Relaxed point defects in TeCd4Be3Si3O12 (P-43n)

Each is one defect in a periodic cell, named by the atoms that it adds and removes. Nearby atoms may have rearranged, and its site needn't be the most stable one. Unless it was free, the lattice is the bulk crystal's, which may come from another functional.

One interstitial Cd atom (Be12Cd17O48Si12Te4, charge +1, atomic moments summing to 0.7 μB), relaxed in r2SCAN:
93
Lattice="8.5903 8.5903 0 8.5903 0 -8.5903 0 8.5903 -8.5903" pbc="T T T"
Cd 10.155 10.169 -15.617
Cd 15.608 15.612 -15.607
Cd 14.157 11.613 -14.153
O 7.295 7.295 -13.425
O 9.882 9.881 -13.437
Be 8.571 6.431 -12.914
Si 6.438 8.581 -12.907
Si 10.747 8.605 -12.922
Be 8.597 10.741 -12.909
Te 12.617 13.148 -12.631
O 9.843 7.334 -12.456
O 7.364 9.818 -12.398
O 8.082 5.551 -11.628
O 5.555 8.099 -11.624
O 11.617 9.096 -11.634
O 9.081 11.622 -11.622
Cd 5.957 5.961 -11.224
Cd 11.216 11.221 -11.227
Si 8.574 4.264 -10.756
Be 12.903 8.605 -10.754
Be 4.295 8.619 -10.729
Si 8.558 12.881 -10.725
Cd 10.434 6.743 -10.445
Cd 7.065 10.118 -10.258
Cd 15.594 10.162 -10.165
Cd 10.21 15.557 -10.218
O 7.297 3.751 -9.89
O 9.843 4.732 -9.85
O 12.445 7.332 -9.851
O 13.413 9.882 -9.892
O 3.77 7.361 -9.825
O 4.881 9.868 -9.82
O 7.316 12.306 -9.824
O 9.815 13.406 -9.825
O 5.552 5.563 -9.092
O 11.615 11.623 -9.089
Te 8.816 8.35 -8.854
Be 6.436 4.278 -8.606
Be 10.747 4.273 -8.578
Si 12.911 6.427 -8.581
Si 4.294 6.461 -8.568
Si 4.302 10.74 -8.57
Si 12.895 10.738 -8.605
Be 6.445 12.883 -8.576
Be 10.719 12.882 -8.567
Te 8.61 17.156 -8.624
O 5.558 3.029 -8.061
O 11.623 5.56 -8.087
O 3.029 5.567 -8.042
O 5.545 11.624 -7.93
O 7.36 4.793 -7.376
O 12.384 9.812 -7.369
O 9.883 3.76 -7.303
O 13.427 7.295 -7.307
O 4.871 7.362 -7.326
O 3.738 9.842 -7.34
O 9.81 12.297 -7.318
O 7.331 13.438 -7.343
Cd 7.184 9.994 -7.183
Cd 7.061 6.933 -7.075
Cd 10.245 10.112 -7.066
Be 4.291 8.608 -6.454
Si 8.596 4.281 -6.449
Be 12.898 8.579 -6.446
Si 8.563 12.878 -6.444
Cd 11.216 5.961 -5.963
Cd 5.882 2.705 -5.89
Cd 2.687 5.896 -5.875
O 5.556 0.534 -5.568
O 8.052 3.03 -5.566
O 9.078 5.564 -5.565
O 3.073 8.064 -5.561
O 11.614 8.094 -5.562
O 7.924 11.641 -5.551
O 0.525 5.517 -5.546
O 5.543 9.254 -5.546
O 7.31 7.368 -4.888
O 9.813 9.858 -4.878
Te 4.289 4.298 -4.295
Be 8.558 6.458 -4.303
Si 6.435 8.614 -4.307
Si 10.716 8.618 -4.303
Be 8.569 10.732 -4.298
O 9.817 7.36 -3.779
O 7.33 9.85 -3.749
O 0.525 3.034 -3.079
O 5.535 8.06 -3.08
O 3.021 0.555 -3.04
O 8.032 5.555 -3.03
Cd 2.695 2.721 -2.695
Cd 5.865 5.896 -2.7
O 3.078 3.055 -0.533
O 5.548 5.508 -0.532

One interstitial Be atom (Be13Cd16O48Si12Te4, charge +2), loosely relaxed in r2SCAN:
93
Lattice="8.5903 8.5903 0 8.5903 0 -8.5903 0 8.5903 -8.5903" pbc="T T T"
Cd 10.178 10.203 -15.575
Cd 15.588 15.603 -15.594
O 7.307 7.292 -13.416
O 9.836 9.802 -13.437
Si 6.443 8.596 -12.951
Be 8.536 6.371 -12.908
Si 10.731 8.556 -12.9
Be 8.58 10.733 -12.95
Te 12.584 13.097 -12.731
O 9.868 7.228 -12.454
Cd 14.949 11.916 -12.456
O 7.334 9.85 -12.434
O 5.517 8.157 -11.683
O 9.057 11.667 -11.705
O 7.952 5.488 -11.648
O 11.516 9.093 -11.572
Cd 5.795 6.073 -11.194
Cd 11.165 11.25 -11.244
Si 8.603 4.247 -10.801
Be 12.879 8.615 -10.843
Si 8.524 12.893 -10.768
Be 4.289 8.652 -10.728
Cd 10.296 6.931 -10.257
Cd 7.041 10.137 -10.274
Cd 10.287 15.477 -10.276
O 7.29 3.626 -10.019
O 12.494 7.287 -9.973
O 13.43 9.873 -9.957
O 9.854 4.73 -9.903
Cd 15.633 9.971 -9.906
O 7.291 12.299 -9.878
O 3.829 7.347 -9.823
O 4.873 9.885 -9.836
O 9.793 13.368 -9.849
O 5.514 5.488 -9.091
O 11.642 11.635 -9.112
Be 6.436 4.229 -8.653
Si 12.905 6.411 -8.657
Te 8.623 8.504 -8.705
Si 12.901 10.715 -8.65
Be 10.787 4.303 -8.602
Te 0.163 8.442 -8.553
Be 6.46 12.836 -8.604
Be 10.698 12.861 -8.579
Si 4.288 6.429 -8.541
Si 4.374 10.706 -8.524
O 11.532 5.676 -8.164
O 5.615 2.946 -8.115
O 2.985 5.574 -8.034
O 5.743 11.379 -7.816
O 7.407 4.769 -7.481
O 13.44 7.292 -7.4
O 3.712 9.776 -7.38
O 12.377 9.781 -7.428
O 7.339 13.469 -7.445
O 9.927 3.778 -7.337
O 4.878 7.323 -7.302
O 9.77 12.238 -7.343
Cd 7.06 6.918 -7.071
Cd 10.226 10.076 -7.121
Si 8.61 4.268 -6.506
Be 4.3 8.606 -6.495
Be 12.928 8.568 -6.508
Be 6.395 10.74 -6.52
Si 8.483 12.8 -6.53
Cd 11.178 5.999 -6.037
Cd 5.889 2.698 -5.91
Cd 2.594 5.892 -5.849
O 5.8 9.449 -5.755
O 7.7 11.472 -5.789
O 5.609 0.511 -5.663
O 8.077 2.993 -5.655
O 9.055 5.549 -5.594
O 11.691 8.08 -5.556
O 0.425 5.343 -5.497
O 3.155 8.068 -5.49
O 7.389 7.462 -4.923
O 9.824 9.784 -4.929
Te 4.298 4.312 -4.362
Si 6.479 8.698 -4.419
Be 8.568 6.466 -4.321
Si 10.766 8.59 -4.317
Be 8.69 10.614 -4.296
O 9.878 7.313 -3.814
O 7.352 9.908 -3.68
O 5.461 8.148 -3.294
O 0.571 3.092 -3.228
O 2.996 0.575 -3.026
O 8.001 5.599 -3.039
Cd 5.813 5.957 -2.735
Cd 2.809 2.768 -2.645
O 5.46 5.378 -0.565
O 3.239 3.149 -0.474

One interstitial Be atom (Be13Cd16O48Si12Te4, charge +1, atomic moments summing to 0.7 μB), loosely relaxed in r2SCAN:
93
Lattice="8.5903 8.5903 0 8.5903 0 -8.5903 0 8.5903 -8.5903" pbc="T T T"
Cd 10.174 10.227 -15.597
Cd 15.577 15.591 -15.587
O 9.858 9.815 -13.452
O 7.313 7.278 -13.417
Te 12.506 13.159 -12.971
Be 8.545 6.373 -12.876
Si 6.446 8.574 -12.932
Si 10.76 8.577 -12.907
Be 8.587 10.716 -12.939
O 9.893 7.251 -12.475
O 7.349 9.818 -12.409
Cd 14.642 11.638 -12.156
O 5.515 8.109 -11.678
O 9.057 11.649 -11.688
O 11.538 9.133 -11.581
O 8.013 5.595 -11.539
Cd 5.762 5.944 -11.318
Cd 11.232 11.347 -11.332
Si 8.613 4.278 -10.787
Be 12.891 8.62 -10.846
Si 8.53 12.881 -10.757
Be 4.293 8.631 -10.729
Cd 10.296 6.914 -10.292
Cd 10.264 15.487 -10.319
Cd 7.062 10.116 -10.247
O 9.964 4.705 -9.981
O 12.502 7.28 -9.993
O 13.459 9.834 -9.924
Cd 15.698 10.03 -9.944
O 7.3 12.29 -9.857
O 9.8 13.373 -9.85
O 7.439 3.681 -9.822
O 3.792 7.337 -9.842
O 4.895 9.854 -9.813
O 5.529 5.505 -9.134
O 11.641 11.624 -9.149
Si 12.909 6.421 -8.663
Te 8.677 8.496 -8.704
Si 12.907 10.721 -8.661
Be 6.454 4.257 -8.627
Be 10.798 4.302 -8.622
Si 4.292 6.425 -8.577
Be 6.472 12.832 -8.581
Be 10.708 12.861 -8.588
Te 0.157 8.436 -8.546
Si 4.394 10.693 -8.51
O 11.533 5.681 -8.191
O 5.598 2.977 -8.12
O 3.01 5.556 -8.039
O 5.759 11.364 -7.796
O 9.859 3.795 -7.394
O 7.321 4.788 -7.376
O 13.427 7.318 -7.409
O 3.712 9.775 -7.368
O 12.388 9.815 -7.414
O 7.348 13.458 -7.418
O 4.872 7.334 -7.341
O 9.784 12.267 -7.338
Cd 7.049 6.953 -7.124
Cd 10.231 10.107 -7.114
Si 8.58 4.263 -6.491
Be 4.312 8.601 -6.501
Be 12.93 8.595 -6.5
Be 6.414 10.747 -6.477
Si 8.487 12.782 -6.494
Cd 11.078 6.115 -6.106
Cd 5.882 2.701 -5.926
Cd 2.585 5.895 -5.859
O 5.818 9.422 -5.762
O 7.737 11.43 -5.797
O 5.617 0.509 -5.644
O 8.077 2.968 -5.646
O 9.038 5.521 -5.566
O 11.68 8.145 -5.554
O 0.43 5.322 -5.455
O 3.184 8.065 -5.488
O 7.318 7.353 -4.952
O 9.859 9.879 -4.927
Si 6.495 8.643 -4.434
Be 8.629 10.665 -4.352
Te 4.288 4.295 -4.344
Be 8.544 6.452 -4.329
Si 10.747 8.649 -4.314
O 9.82 7.385 -3.844
O 7.461 9.752 -3.711
O 5.452 8.137 -3.307
O 0.508 3.109 -3.229
O 2.992 0.588 -3.011
O 8.007 5.592 -3.021
Cd 5.81 5.958 -2.735
Cd 2.723 2.784 -2.63
O 3.26 3.137 -0.455
O 5.476 5.384 -0.546

O in place of one Cd atom (Be12Cd15O49Si12Te4, charge +2), loosely relaxed in r2SCAN:
92
Lattice="8.5903 8.5903 0 8.5903 0 -8.5903 0 8.5903 -8.5903" pbc="T T T"
Te 10.49 10.276 -15.294
Cd 15.177 15.198 -15.182
O 11.566 11.256 -14.214
O 7.396 7.405 -13.368
O 9.609 9.661 -13.423
Be 8.626 6.398 -12.911
Si 10.685 8.536 -12.879
Si 6.408 8.636 -12.914
Be 8.482 10.738 -12.873
Te 13.073 13.177 -12.68
O 9.96 7.179 -12.403
O 7.205 9.935 -12.363
O 5.502 8.094 -11.683
O 11.582 9.134 -11.682
O 9.124 11.607 -11.674
O 8.127 5.539 -11.638
Cd 11.337 11.354 -11.479
Cd 6.089 6.085 -11.087
Si 8.617 4.258 -10.762
Be 12.822 8.528 -10.784
Be 4.278 8.629 -10.788
Si 8.534 12.845 -10.785
Cd 15.197 10.523 -10.574
Cd 10.612 15.182 -10.62
Cd 10.126 6.943 -10.191
Cd 7.024 10.14 -10.176
O 4.833 9.923 -9.999
O 9.878 4.768 -9.882
O 12.287 7.267 -9.913
O 13.353 9.759 -9.852
O 7.278 12.309 -9.905
O 9.765 13.386 -9.853
O 7.35 3.787 -9.838
O 3.817 7.391 -9.779
O 11.593 11.607 -9.213
O 5.541 5.542 -9.048
Si 12.825 6.393 -8.651
Si 4.306 10.722 -8.702
Be 6.411 4.26 -8.572
Be 10.734 4.252 -8.634
Te 8.548 8.518 -8.63
Si 12.817 10.711 -8.627
Be 6.399 12.839 -8.648
Be 10.69 12.826 -8.621
Si 4.266 6.414 -8.542
O 5.521 2.984 -8.128
O 2.97 5.533 -8.112
O 11.599 5.493 -8.054
O 5.507 11.59 -8.053
O 3.75 9.655 -7.573
O 9.767 3.644 -7.416
O 13.356 7.336 -7.421
O 12.289 9.847 -7.357
O 9.812 12.29 -7.361
O 7.319 13.377 -7.417
O 7.295 4.774 -7.325
O 4.777 7.213 -7.221
Cd 6.985 6.946 -7.063
Cd 10.114 10.118 -7.07
Si 8.556 4.247 -6.464
Be 4.312 8.535 -6.48
Be 12.828 8.588 -6.492
Si 8.548 12.822 -6.487
Cd 5.833 2.687 -5.935
Cd 11.326 5.805 -5.867
Cd 2.633 5.882 -5.929
Cd 5.689 11.34 -5.835
O 2.88 8.228 -5.703
O 5.55 0.484 -5.635
O 8.057 2.967 -5.603
O 0.456 5.527 -5.62
O 9.141 5.484 -5.593
O 11.602 8.026 -5.587
O 5.494 9.127 -5.586
O 7.96 11.605 -5.583
O 7.271 7.27 -4.903
O 9.825 9.848 -4.894
Te 4.235 4.283 -4.361
Be 8.532 6.396 -4.362
Si 6.395 8.529 -4.363
Si 10.695 8.585 -4.359
Be 8.559 10.708 -4.366
O 9.767 7.335 -3.84
O 7.336 9.756 -3.823
O 2.964 0.476 -3.055
O 0.48 2.98 -3.064
O 8.02 5.505 -3.102
O 5.489 8.023 -3.105
Cd 2.678 2.674 -2.765
Cd 5.847 5.844 -2.745
O 5.491 5.497 -0.574
O 2.987 2.97 -0.539

O in place of one Cd atom (Be12Cd15O49Si12Te4, charge +4), loosely relaxed in r2SCAN:
92
Lattice="8.5903 8.5903 0 8.5903 0 -8.5903 0 8.5903 -8.5903" pbc="T T T"
Te 10.319 10.61 -15.406
Cd 15.256 15.202 -15.331
O 11.231 12.028 -14.512
O 9.937 9.805 -13.528
O 7.305 7.317 -13.416
Te 12.61 12.514 -13.149
Be 8.589 6.404 -12.957
Si 6.427 8.618 -12.967
Si 10.769 8.475 -12.923
Be 8.592 10.716 -12.919
O 9.774 7.327 -12.385
O 7.347 9.854 -12.448
O 8.033 5.451 -11.741
O 5.51 8.16 -11.685
O 11.619 9.042 -11.669
O 9.108 11.593 -11.7
Cd 11.195 11.139 -11.157
Si 8.616 4.253 -10.795
Cd 6.367 6.402 -10.822
Be 12.879 8.513 -10.765
Be 4.212 8.607 -10.758
Si 8.529 12.81 -10.774
Cd 15.299 10.481 -10.478
Cd 10.433 15.196 -10.524
Cd 6.901 10.135 -10.265
Cd 10.185 7.025 -10.224
O 9.944 4.825 -10.046
O 3.764 7.298 -9.893
O 12.336 7.272 -9.898
O 13.368 9.784 -9.863
O 7.25 12.273 -9.927
O 7.399 3.817 -9.788
O 4.739 9.808 -9.807
O 9.767 13.299 -9.823
O 5.455 5.458 -9.144
O 11.653 11.626 -9.114
Be 10.69 4.337 -8.728
Te 8.495 8.526 -8.686
Be 6.378 4.253 -8.565
Si 4.231 6.405 -8.604
Si 12.852 6.392 -8.644
Si 4.237 10.705 -8.568
Si 12.866 10.68 -8.587
Be 6.41 12.815 -8.648
Be 10.715 12.829 -8.569
O 5.588 2.924 -8.107
O 11.587 5.503 -8.113
O 2.953 5.555 -8.092
O 5.477 11.598 -8.049
O 9.562 3.81 -7.643
O 4.797 7.332 -7.404
O 13.338 7.297 -7.369
O 12.297 9.802 -7.354
O 7.367 13.311 -7.418
O 3.645 9.83 -7.257
O 9.883 12.276 -7.313
O 7.112 4.814 -7.219
Cd 10.129 10.099 -7.055
Cd 6.946 7.04 -7.003
Si 8.475 4.332 -6.513
Be 12.865 8.593 -6.473
Si 8.618 12.838 -6.473
Be 4.267 8.473 -6.421
Cd 11.173 6.036 -6.027
Cd 6.022 11.145 -5.958
Cd 5.878 2.698 -5.921
Cd 2.717 5.725 -5.885
O 5.582 0.516 -5.665
O 8.252 2.896 -5.741
O 9.082 5.518 -5.611
O 0.506 5.561 -5.64
O 3.031 7.921 -5.58
O 5.517 9.035 -5.573
O 11.673 8.062 -5.51
O 8.073 11.627 -5.534
O 7.298 7.266 -4.851
O 9.822 9.817 -4.888
Te 4.328 4.227 -4.273
Be 8.539 6.401 -4.331
Si 6.415 8.513 -4.312
Si 10.71 8.596 -4.311
Be 8.598 10.687 -4.325
O 9.808 7.31 -3.842
O 7.314 9.79 -3.823
O 8.062 5.51 -3.058
O 2.941 0.514 -3.004
O 0.481 2.924 -3.012
O 5.557 8.014 -3.032
Cd 2.674 2.691 -2.7
Cd 5.874 5.84 -2.718
O 5.541 5.51 -0.531
O 2.877 2.912 -0.401

O in place of one Cd atom (Be12Cd15O49Si12Te4, charge -2), loosely relaxed in r2SCAN:
92
Lattice="8.5903 8.5903 0 8.5903 0 -8.5903 0 8.5903 -8.5903" pbc="T T T"
Te 17.121 17.134 -17.153
O 9.214 9.27 -15.576
Cd 15.565 15.548 -15.612
O 7.287 7.301 -13.448
O 9.976 10 -13.172
Be 8.581 6.458 -12.915
Si 6.443 8.587 -12.908
Si 10.751 8.638 -12.909
Be 8.637 10.758 -12.91
Te 12.88 12.887 -12.886
O 9.824 7.362 -12.414
O 7.349 9.829 -12.382
O 8.055 5.572 -11.639
O 5.565 8.055 -11.637
O 11.679 9.027 -11.598
O 9.061 11.685 -11.579
Cd 11.214 11.199 -11.401
Cd 5.881 5.881 -11.316
Si 8.614 4.321 -10.752
Be 4.32 8.611 -10.744
Be 12.922 8.568 -10.728
Si 8.571 12.943 -10.701
Cd 10.218 7.026 -10.254
Cd 6.996 10.23 -10.226
Cd 15.618 10.213 -10.12
Cd 10.222 15.642 -10.137
O 9.887 4.856 -9.896
O 4.83 9.894 -9.9
O 7.364 3.795 -9.844
O 12.37 7.323 -9.841
O 3.803 7.353 -9.827
O 13.436 9.839 -9.844
O 7.315 12.386 -9.827
O 9.826 13.47 -9.809
O 11.604 11.615 -9.181
O 5.567 5.555 -9.143
Be 6.453 4.31 -8.583
Be 10.729 4.265 -8.572
Si 4.321 6.44 -8.577
Si 12.901 6.446 -8.584
Te 8.567 8.578 -8.65
Si 4.272 10.727 -8.585
Si 12.861 10.74 -8.619
Be 6.427 12.898 -8.587
Be 10.736 12.877 -8.606
O 5.525 3.049 -8.082
O 3.062 5.532 -8.065
O 11.671 5.535 -8.076
O 5.528 11.676 -8.103
O 12.325 9.851 -7.355
O 9.854 3.917 -7.338
O 7.296 4.819 -7.297
O 4.851 7.288 -7.296
O 13.404 7.343 -7.325
O 3.921 9.827 -7.333
O 9.838 12.323 -7.339
O 7.32 13.384 -7.315
Cd 7.02 6.989 -6.957
Cd 10.147 10.142 -7.016
Si 8.608 4.293 -6.439
Be 4.286 8.614 -6.441
Be 12.859 8.587 -6.447
Si 8.577 12.845 -6.439
Cd 5.795 11.251 -5.957
Cd 5.96 2.688 -5.925
Cd 11.236 5.795 -5.934
Cd 2.668 5.964 -5.906
O 11.594 8.023 -5.578
O 8.024 11.584 -5.566
O 5.513 0.543 -5.543
O 8.038 3.112 -5.48
O 0.522 5.51 -5.549
O 9.08 5.578 -5.514
O 3.1 8.049 -5.504
O 5.576 9.11 -5.498
O 7.371 7.367 -4.811
O 9.834 9.825 -4.835
Te 4.274 4.265 -4.36
Be 8.591 6.454 -4.261
Si 10.738 8.572 -4.305
Be 8.579 10.734 -4.291
Si 6.468 8.596 -4.249
O 9.863 7.328 -3.728
O 7.351 9.852 -3.705
O 3.061 0.53 -3.072
O 0.545 3.069 -3.069
O 8.028 5.618 -2.98
O 5.613 8.028 -2.985
Cd 2.721 2.706 -2.691
Cd 5.833 5.838 -2.727
O 3.042 3.042 -0.563
O 5.592 5.596 -0.531

O in place of one Cd atom (Be12Cd15O49Si12Te4, charge -1, atomic moments summing to 0.7 μB), loosely relaxed in r2SCAN:
92
Lattice="8.5903 8.5903 0 8.5903 0 -8.5903 0 8.5903 -8.5903" pbc="T T T"
O 9.167 9.204 -15.775
Cd 15.522 15.508 -15.504
O 7.343 7.358 -13.421
O 9.902 9.922 -13.23
Be 8.61 6.458 -12.887
Si 6.442 8.615 -12.883
Si 10.749 8.622 -12.903
Be 8.622 10.752 -12.902
Te 12.883 12.884 -12.875
O 9.867 7.327 -12.382
O 7.318 9.87 -12.352
O 8.058 5.568 -11.636
O 5.558 8.055 -11.632
O 11.685 9.061 -11.619
O 9.086 11.689 -11.607
Cd 11.225 11.211 -11.391
Cd 5.887 5.886 -11.296
Si 8.626 4.325 -10.745
Be 4.32 8.621 -10.734
Be 12.909 8.567 -10.733
Si 8.568 12.923 -10.709
Cd 10.209 7.025 -10.22
Cd 6.988 10.216 -10.191
Cd 15.496 10.318 -10.216
Cd 10.316 15.516 -10.226
O 9.896 4.856 -9.887
O 12.364 7.32 -9.855
O 4.826 9.899 -9.887
O 7.377 3.809 -9.825
O 3.809 7.365 -9.808
O 13.405 9.827 -9.824
O 7.309 12.371 -9.844
O 9.814 13.436 -9.792
O 11.606 11.62 -9.166
O 5.563 5.554 -9.127
Be 6.454 4.316 -8.566
Be 10.737 4.273 -8.565
Si 4.322 6.443 -8.558
Si 12.912 6.456 -8.598
Te 8.574 8.565 -8.605
Si 4.274 10.739 -8.575
Si 12.854 10.744 -8.597
Be 6.433 12.903 -8.602
Be 10.738 12.869 -8.585
O 5.539 3.037 -8.086
O 3.048 5.547 -8.066
O 11.692 5.543 -8.065
O 5.53 11.69 -8.091
O 13.438 7.384 -7.36
O 7.359 13.419 -7.351
O 9.854 3.902 -7.337
O 7.296 4.818 -7.285
O 4.851 7.292 -7.282
O 3.905 9.836 -7.326
O 12.323 9.866 -7.327
O 9.856 12.325 -7.315
Cd 7.019 6.984 -6.956
Cd 10.142 10.142 -7.021
Si 8.608 4.281 -6.435
Be 4.28 8.615 -6.437
Be 12.867 8.602 -6.44
Si 8.59 12.86 -6.436
Cd 5.938 2.712 -5.909
Cd 11.23 5.795 -5.929
Cd 2.69 5.942 -5.886
Cd 5.793 11.247 -5.948
O 0.518 5.541 -5.557
O 11.614 8.022 -5.569
O 8.019 11.61 -5.561
O 5.538 0.54 -5.55
O 8.038 3.076 -5.507
O 9.083 5.558 -5.502
O 3.076 8.044 -5.521
O 5.562 9.11 -5.49
O 7.354 7.348 -4.807
O 9.848 9.838 -4.84
Te 4.264 4.265 -4.345
Be 8.583 6.447 -4.265
Si 6.465 8.589 -4.254
Si 10.745 8.582 -4.309
Be 8.591 10.742 -4.298
O 9.849 7.344 -3.74
O 7.368 9.84 -3.719
O 3.048 0.525 -3.053
O 0.542 3.059 -3.053
O 8.043 5.623 -2.965
O 5.623 8.044 -2.969
Cd 2.723 2.705 -2.678
Cd 5.84 5.843 -2.741
O 3.042 3.047 -0.555
O 5.618 5.622 -0.535
Te 8.487 8.493 -0.193

O in place of one Be atom (Be11Cd16O49Si12Te4, charge +2), loosely relaxed in r2SCAN:
92
Lattice="8.5903 8.5903 0 8.5903 0 -8.5903 0 8.5903 -8.5903" pbc="T T T"
Cd 10.112 9.953 -15.58
Cd 15.616 15.593 -15.572
O 7.297 7.343 -13.43
O 9.784 9.848 -13.398
Be 8.55 6.447 -12.931
Si 6.412 8.594 -12.89
Si 10.675 8.59 -12.888
Be 8.552 10.735 -12.842
Te 12.914 12.833 -12.812
O 9.787 7.33 -12.374
O 7.295 9.844 -12.342
O 7.929 5.497 -11.753
O 5.521 8.087 -11.623
O 11.556 9.061 -11.592
O 9.133 11.601 -11.606
Cd 5.828 5.94 -11.252
Cd 11.274 11.246 -11.254
Si 8.551 4.311 -10.82
Be 4.267 8.628 -10.745
Be 12.859 8.557 -10.741
Si 8.615 12.875 -10.733
O 9.827 5.086 -10.179
Cd 10.112 7.222 -10.195
Cd 7.023 10.176 -10.198
Cd 15.549 10.232 -10.206
Cd 10.204 15.561 -10.175
O 13.39 9.809 -9.86
O 4.777 9.96 -9.889
O 9.876 13.406 -9.856
O 7.365 3.789 -9.843
O 12.31 7.262 -9.807
O 3.776 7.372 -9.84
O 7.369 12.329 -9.841
O 5.566 5.579 -9.089
O 11.632 11.613 -9.109
Be 6.457 4.294 -8.592
O 11.14 4.293 -8.586
Si 13.016 6.424 -8.64
Si 4.295 6.47 -8.582
Si 12.885 10.711 -8.6
Be 6.539 12.884 -8.591
Be 10.756 12.886 -8.59
Te 8.518 8.627 -8.512
Si 4.426 10.755 -8.54
O 5.567 3.01 -8.093
O 3.039 5.571 -8.075
O 5.653 11.625 -7.995
O 11.913 5.28 -7.886
O 3.723 9.917 -7.372
O 7.371 4.801 -7.343
O 13.371 7.224 -7.295
O 4.804 7.373 -7.324
O 12.359 9.808 -7.346
O 9.879 12.365 -7.322
O 7.37 13.44 -7.344
O 9.838 3.504 -6.987
Cd 6.967 6.95 -6.978
Cd 10.195 10.205 -7.008
Si 8.552 4.279 -6.361
Be 4.268 8.621 -6.439
Be 12.858 8.556 -6.44
Si 8.615 12.898 -6.449
Cd 5.824 2.66 -5.926
Cd 2.678 5.933 -5.927
Cd 5.946 11.298 -5.81
Cd 11.263 5.86 -5.651
O 5.525 0.51 -5.57
O 0.534 5.585 -5.578
O 9.102 5.588 -5.563
O 2.967 8.117 -5.589
O 11.611 8.033 -5.546
O 5.501 9.142 -5.543
O 8.089 11.648 -5.546
O 7.93 3.094 -5.429
O 7.295 7.329 -4.809
O 9.846 9.851 -4.833
Te 4.314 4.352 -4.368
Be 8.572 6.462 -4.282
Si 6.394 8.589 -4.295
Si 10.724 8.591 -4.295
Be 8.573 10.718 -4.307
O 9.851 7.325 -3.759
O 7.291 9.853 -3.783
O 3.016 0.562 -3.041
O 0.514 3.003 -3.027
O 8.085 5.534 -3.044
O 5.502 8.034 -3.047
Cd 2.676 2.736 -2.933
Cd 5.939 5.873 -2.782
O 3.323 3.316 -0.694
O 5.648 5.548 -0.597
Te 8.519 8.552 -0.082

O in place of one Be atom (Be11Cd16O49Si12Te4, charge -2), loosely relaxed in r2SCAN:
92
Lattice="8.5903 8.5903 0 8.5903 0 -8.5903 0 8.5903 -8.5903" pbc="T T T"
Cd 10.234 10.281 -15.61
Cd 15.662 15.603 -15.594
O 7.365 7.427 -13.451
O 9.78 9.852 -13.385
Be 8.563 6.476 -12.876
Si 6.434 8.625 -12.853
Si 10.685 8.598 -12.864
Te 12.829 12.917 -12.927
Be 8.529 10.753 -12.836
O 9.836 7.327 -12.306
O 7.316 9.851 -12.244
O 7.896 5.541 -11.746
O 11.644 9.163 -11.665
O 5.531 8.023 -11.64
O 9.107 11.707 -11.614
Cd 5.788 5.87 -11.285
Cd 11.273 11.317 -11.335
Si 8.552 4.315 -10.886
Be 4.288 8.614 -10.755
Be 12.921 8.653 -10.777
Si 8.577 12.959 -10.712
O 9.963 4.756 -10.302
Cd 15.656 10.238 -10.23
Cd 10.166 15.668 -10.174
Cd 7.031 10.221 -10.079
Cd 10.332 6.808 -10.035
O 7.363 3.822 -9.861
O 12.507 7.404 -9.91
O 13.452 9.933 -9.902
O 3.753 7.33 -9.84
O 4.888 9.786 -9.823
O 7.316 12.414 -9.844
O 9.845 13.475 -9.824
O 11.639 11.664 -9.155
O 5.567 5.58 -9.095
Te 8.598 0.049 -8.568
Be 6.494 4.316 -8.585
Si 4.297 6.459 -8.57
Te 8.638 8.529 -8.647
Si 4.359 10.68 -8.568
Si 12.903 10.777 -8.621
Be 10.745 12.91 -8.589
Si 12.889 6.59 -8.546
Be 6.422 12.864 -8.548
O 5.561 3.075 -8.068
O 11.457 6.085 -8.067
O 5.734 11.475 -8.06
O 3.051 5.559 -8.025
O 13.57 7.486 -7.363
O 12.368 9.888 -7.358
O 7.367 4.808 -7.309
O 4.83 7.345 -7.313
O 9.857 12.347 -7.344
O 7.347 13.442 -7.344
O 3.855 9.895 -7.234
Cd 7.034 6.983 -7.009
Cd 10.181 10.147 -7.046
O 9.93 3.786 -6.929
Si 8.587 12.87 -6.461
Be 4.278 8.594 -6.41
Be 12.904 8.613 -6.421
Si 8.554 4.281 -6.298
Cd 11.136 5.721 -6.028
Cd 5.777 2.759 -5.883
Cd 5.825 11.269 -5.869
Cd 2.684 5.902 -5.844
O 8.028 11.573 -5.654
O 11.643 8.025 -5.573
O 2.98 8.072 -5.553
O 5.518 0.612 -5.48
O 0.516 5.532 -5.548
O 5.513 9.104 -5.522
O 7.888 3.073 -5.419
O 8.998 5.584 -5.427
O 9.851 9.832 -4.886
O 7.312 7.343 -4.847
Be 8.548 10.692 -4.391
Si 6.427 8.576 -4.304
Si 10.771 8.594 -4.325
Te 4.262 4.332 -4.239
Be 8.551 6.503 -4.236
O 7.312 9.834 -3.811
O 9.832 7.389 -3.74
O 0.351 2.993 -3.164
O 3.067 0.574 -3.085
O 5.58 8.066 -3.031
O 8.015 5.662 -2.94
Cd 2.529 2.829 -2.707
Cd 5.813 5.906 -2.568
O 2.466 2.158 -0.616
O 3.401 3.366 -0.382
O 5.437 5.492 -0.413
